Relaxed structures: MgAl4O7

In MgAl4O7, one Al atom in 16 (site 2 of 2) was replaced by Si, Zn or Ga. All runs used one cell of 48 atoms, in which the atoms and the lattice relaxed.

MgAl4O7 (C2/c), relaxed in r2SCAN:
{"group": "C2/c", "cell": {"a": 12.331, "b": 8.648, "c": 5.272, "beta": 105.95}, "sites": [["Al", "8f", 0.1203, 0.4377, 0.7105], ["Al", "8f", 0.1509, 0.0832, 0.8284], ["Mg", "4e", 0, 0.2132, 0.25], ["O", "4e", 0, 0.4599, 0.25], ["O", "8f", 0.1067, 0.2442, 0.6259], ["O", "8f", 0.1079, 0.0785, 0.12], ["O", "8f", 0.1988, 0.4428, 0.0521]]}

Si substituting for Al (site 2 of 2) in MgAl4O7 (C2/c), 1 in 16, relaxed in r2SCAN:
48
Lattice="4.7031 -4.338 5.0254 4.7353 4.3741 5.0262 -7.6983 -4.3839 5.0562" pbc="T T T"
Si 1.441 0.703 1.681
O 0.478 0.644 3.011
O 0.4 -2.134 3.12
Al 3.586 0.535 4.133
Al 0.666 -0.753 4.175
O 3.556 -3.673 4.44
O -2.625 -2.112 4.42
O 3.633 2.251 4.404
O 2.299 -0.48 4.821
O 0.88 -3.849 5.319
O -0.346 -0.638 5.603
O -6.508 -4.957 5.721
Al 2.575 -3.609 5.902
Al -0.304 -4.911 6.109
O -1.858 -4.011 6.134
O 4.356 0.302 6.058
Mg -1.851 -1.816 6.291
Mg 4.342 2.548 6.291
Al -3.375 -4.894 6.614
Al 2.813 -0.52 6.601
Al -0.086 0.745 6.688
O 2.847 -2.227 6.922
O 2.801 -5.012 6.956
O -4.711 -3.862 7.346
O 1.562 0.51 7.343
O 0.129 -4.849 7.824
O 6.355 -0.47 7.842
O -1.108 -2.124 8.221
O -1.081 0.676 8.153
Al 1.822 -5.072 8.418
O -2.638 -4.72 8.584
Al -1.066 -3.809 8.619
O 3.61 -0.305 8.613
Al 5.169 0.582 8.636
Mg -2.656 -6.915 8.763
Mg 3.564 -2.5 8.801
Al 2.082 0.561 9.106
Al -0.796 -0.708 9.213
O 2.033 -3.652 9.453
O 0.834 -0.459 9.88
O -0.626 -3.929 10.336
O 4.372 -2.199 10.659
O -1.792 -6.683 10.829
Al 1.069 -3.626 10.923
Al -1.774 -4.956 11.194
O 1.295 -2.232 11.943
O 1.301 -5.026 11.983
Al 0.362 -5.085 13.464

Si substituting for Al (site 2 of 2) in MgAl4O7 (C2/c), 1 in 16, relaxed in PBEsol:
48
Lattice="4.705 -4.3562 5.019 4.7383 4.3936 5.0198 -7.7247 -4.4037 5.0703" pbc="T T T"
Si 1.441 0.707 1.676
O 0.473 0.649 3.01
O 0.399 -2.139 3.111
Al 3.586 0.54 4.136
Al 0.661 -0.757 4.175
O 3.556 -3.689 4.436
O -2.637 -2.119 4.435
O 3.638 2.263 4.407
O 2.299 -0.483 4.827
O 0.869 -3.854 5.314
O -0.358 -0.638 5.604
Al 2.57 -3.62 5.9
Al -0.317 -4.933 6.094
O -1.876 -4.022 6.139
O 4.358 0.312 6.062
Mg -1.863 -1.814 6.297
Mg 4.341 2.571 6.286
Al -3.392 -4.921 6.635
Al 2.811 -0.521 6.614
Al -0.096 0.751 6.691
O 2.843 -2.236 6.927
O 2.793 -5.033 6.952
O -4.731 -3.873 7.361
O 1.556 0.52 7.352
O 0.112 -4.882 7.819
O 6.354 -0.483 7.831
O -1.124 -2.132 8.214
O -1.098 0.678 8.157
Al 1.81 -5.097 8.417
O -2.662 -4.748 8.59
Al -1.086 -3.825 8.607
O 3.604 -0.313 8.615
Al 5.166 0.587 8.613
Mg -2.676 -6.953 8.777
Mg 3.558 -2.522 8.798
Al 2.074 0.565 9.124
Al -0.812 -0.715 9.215
O 2.018 -3.665 9.449
O 0.822 -0.47 9.888
O -0.648 -3.939 10.334
O 4.366 -2.211 10.644
O -1.817 -6.715 10.818
O -1.796 -0.589 10.75
Al 1.053 -3.639 10.924
Al -1.796 -4.981 11.188
O 1.282 -5.049 11.982
O 1.276 -2.246 11.955
Al 0.341 -5.109 13.468

Zn substituting for Al (site 2 of 2) in MgAl4O7 (C2/c), 1 in 16, spin-polarized, relaxed in r2SCAN:
48
Lattice="4.7267 -4.3757 5.0692 4.6843 4.3212 5.062 -7.6363 -4.3152 5.0974" pbc="T T T"
Zn 1.361 0.744 1.658
O 0.398 -2.144 3.192
O 0.292 0.654 3.241
Al 3.563 0.495 4.094
Al 0.643 -0.764 4.252
O 3.549 -3.697 4.447
O -2.593 -2.099 4.448
O 3.511 2.204 4.434
O 2.303 -0.518 4.857
O 0.939 -3.888 5.357
O -0.325 -0.695 5.716
Al 2.634 -3.63 5.946
Al -0.254 -4.897 6.19
O -1.805 -4.009 6.182
O 4.325 0.342 6.172
Mg 4.309 2.466 6.341
Mg -1.849 -1.844 6.357
Al -3.334 -4.883 6.613
Al 2.81 -0.544 6.618
Al -0.079 0.723 6.745
O 2.858 -5.024 7.029
O 2.834 -2.243 6.979
O -4.532 -3.891 7.44
O 1.585 0.502 7.384
O 0.2 -4.829 7.902
O 6.326 -0.525 7.86
O -1.038 -2.137 8.225
O -1.056 0.667 8.205
Al 1.886 -5.082 8.504
O -2.532 -4.65 8.744
Al -0.977 -3.786 8.726
O 3.603 -0.359 8.717
Al 5.167 0.511 8.704
Mg -2.54 -6.862 8.862
Mg 3.558 -2.491 8.904
Al 2.081 0.524 9.151
Al -0.797 -0.73 9.253
O 2.079 -3.683 9.562
O 0.85 -0.514 9.915
O -0.551 -3.839 10.446
O -1.853 -6.483 10.676
O -1.832 -0.78 10.666
O 4.378 -2.24 10.795
Al 1.134 -3.649 11.044
Al -1.759 -4.874 11.233
O 1.404 -2.255 12.045
O 1.341 -5.061 12.09
Al 0.378 -5.105 13.565

Zn substituting for Al (site 2 of 2) in MgAl4O7 (C2/c), 1 in 16, spin-polarized, relaxed in PBEsol:
48
Lattice="4.7248 -4.3999 5.0479 4.6817 4.3478 5.0436 -7.6679 -4.3382 5.1091" pbc="T T T"
Zn 1.361 0.755 1.653
O 0.389 -2.154 3.174
O 0.285 0.653 3.226
Al 3.56 0.5 4.106
Al 0.633 -0.765 4.236
O 3.55 -3.721 4.433
O 3.507 2.219 4.431
O -2.612 -2.11 4.458
O 2.296 -0.529 4.857
O 0.928 -3.902 5.34
O -0.343 -0.693 5.704
Al 2.628 -3.647 5.934
O 4.319 0.349 6.139
Al -0.271 -4.927 6.159
O -1.826 -4.025 6.161
Mg -1.87 -1.834 6.35
Mg 4.303 2.498 6.322
Al -3.355 -4.906 6.644
Al 2.803 -0.547 6.629
Al -0.094 0.73 6.736
O 2.841 -5.055 7.008
O 2.827 -2.258 6.972
O 1.57 0.509 7.386
O -4.565 -3.897 7.452
O 6.321 -0.527 7.827
O 0.175 -4.861 7.881
O -1.064 -2.143 8.204
O -1.082 0.669 8.195
Al 1.866 -5.114 8.487
O -2.566 -4.678 8.713
Al -1.004 -3.802 8.692
O 3.591 -0.366 8.686
Al 5.156 0.521 8.661
Mg -2.567 -6.919 8.85
Mg 3.554 -2.524 8.879
Al -0.824 -0.736 9.244
Al 2.067 0.526 9.165
O 2.056 -3.703 9.54
O 0.825 -0.523 9.916
O -0.586 -3.849 10.422
O -1.884 -6.517 10.658
O -1.875 -0.768 10.652
O 4.358 -2.253 10.759
Al 1.107 -3.661 11.023
Al -1.791 -4.897 11.207
O 1.373 -2.266 12.033
O 1.31 -5.083 12.067
Al 0.346 -5.136 13.545

Ga substituting for Al (site 2 of 2) in MgAl4O7 (C2/c), 1 in 16, relaxed in r2SCAN:
48
Lattice="4.726 -4.3389 5.0912 4.7088 4.3203 5.0912 -7.6176 -4.3144 5.0723" pbc="T T T"
Ga 1.363 0.725 1.678
O 0.403 -2.117 3.188
O 0.396 0.689 3.226
Al 3.556 0.522 4.045
Al 0.658 -0.736 4.235
O -2.581 -2.108 4.437
O 3.55 2.206 4.449
O 3.566 -3.664 4.474
O 2.342 -0.518 4.829
O 0.935 -3.847 5.349
O -0.301 -0.687 5.707
Al 2.617 -3.615 5.956
Al -0.256 -4.869 6.178
O -1.797 -3.984 6.328
O 4.343 0.353 6.327
Mg -1.823 -1.85 6.356
Mg 4.325 2.465 6.36
Al -3.337 -4.864 6.537
Al 2.814 -0.548 6.569
Al -0.072 0.72 6.753
O 2.845 -5.009 7.021
O 2.866 -2.226 6.989
O -4.503 -3.836 7.376
O 1.608 0.493 7.359
O 0.218 -4.813 7.903
O 6.359 -0.5 7.887
O -1.027 0.679 8.231
O -1.035 -2.117 8.252
Al 1.9 -5.049 8.507
Al -0.978 -3.781 8.71
Al 5.168 0.529 8.711
Mg -2.533 -6.807 8.874
O -2.513 -4.664 8.907
Mg 3.616 -2.474 8.917
O 3.619 -0.35 8.857
Al 2.085 0.539 9.093
Al -0.792 -0.724 9.28
O 2.119 -3.656 9.571
O 0.884 -0.492 9.899
O -0.512 -3.812 10.441
O -1.766 -0.736 10.743
O -1.775 -6.502 10.752
O 4.392 -2.217 10.829
Al 1.166 -3.613 11.05
Al -1.729 -4.838 11.222
O 1.386 -5.014 12.106
O 1.423 -2.215 12.067
Al 0.421 -5.059 13.58

Ga substituting for Al (site 2 of 2) in MgAl4O7 (C2/c), 1 in 16, relaxed in PBEsol:
48
Lattice="4.7266 -4.3644 5.0711 4.7096 4.3446 5.0698 -7.6539 -4.3402 5.0849" pbc="T T T"
Ga 1.366 0.731 1.674
O 0.393 -2.125 3.171
O 0.395 0.691 3.223
Al 3.557 0.527 4.058
Al 0.651 -0.746 4.228
O -2.599 -2.116 4.447
O 3.549 2.222 4.444
O 3.561 -3.686 4.455
O 2.339 -0.529 4.831
O 0.922 -3.863 5.321
O -0.314 -0.691 5.702
Al 2.607 -3.633 5.938
Al -0.274 -4.899 6.139
O -1.82 -4.003 6.326
Mg -1.846 -1.846 6.35
O 4.338 0.359 6.308
Mg 4.321 2.493 6.339
Al -3.365 -4.896 6.564
Al 2.805 -0.554 6.581
Al -0.09 0.728 6.743
O 2.831 -5.039 7
O 2.856 -2.244 6.982
O -4.533 -3.85 7.392
O 1.595 0.504 7.357
O 6.356 -0.511 7.84
O 0.196 -4.85 7.874
O -1.062 -2.125 8.231
O -1.048 0.681 8.223
Al 1.881 -5.082 8.487
Al -1.005 -3.801 8.668
Al 5.16 0.533 8.651
O 3.607 -0.36 8.837
Mg -2.565 -6.865 8.868
O -2.543 -4.698 8.903
Mg 3.603 -2.504 8.892
Al 2.069 0.544 9.1
Al -0.817 -0.732 9.27
O 2.097 -3.679 9.549
O 0.863 -0.502 9.895
O -0.542 -3.829 10.409
O -1.809 -6.548 10.732
O -1.796 -0.74 10.735
O 4.374 -2.235 10.788
Al 1.139 -3.632 11.028
Al -1.765 -4.87 11.177
O 1.356 -5.043 12.082
O 1.397 -2.234 12.054
Al 0.384 -5.094 13.556
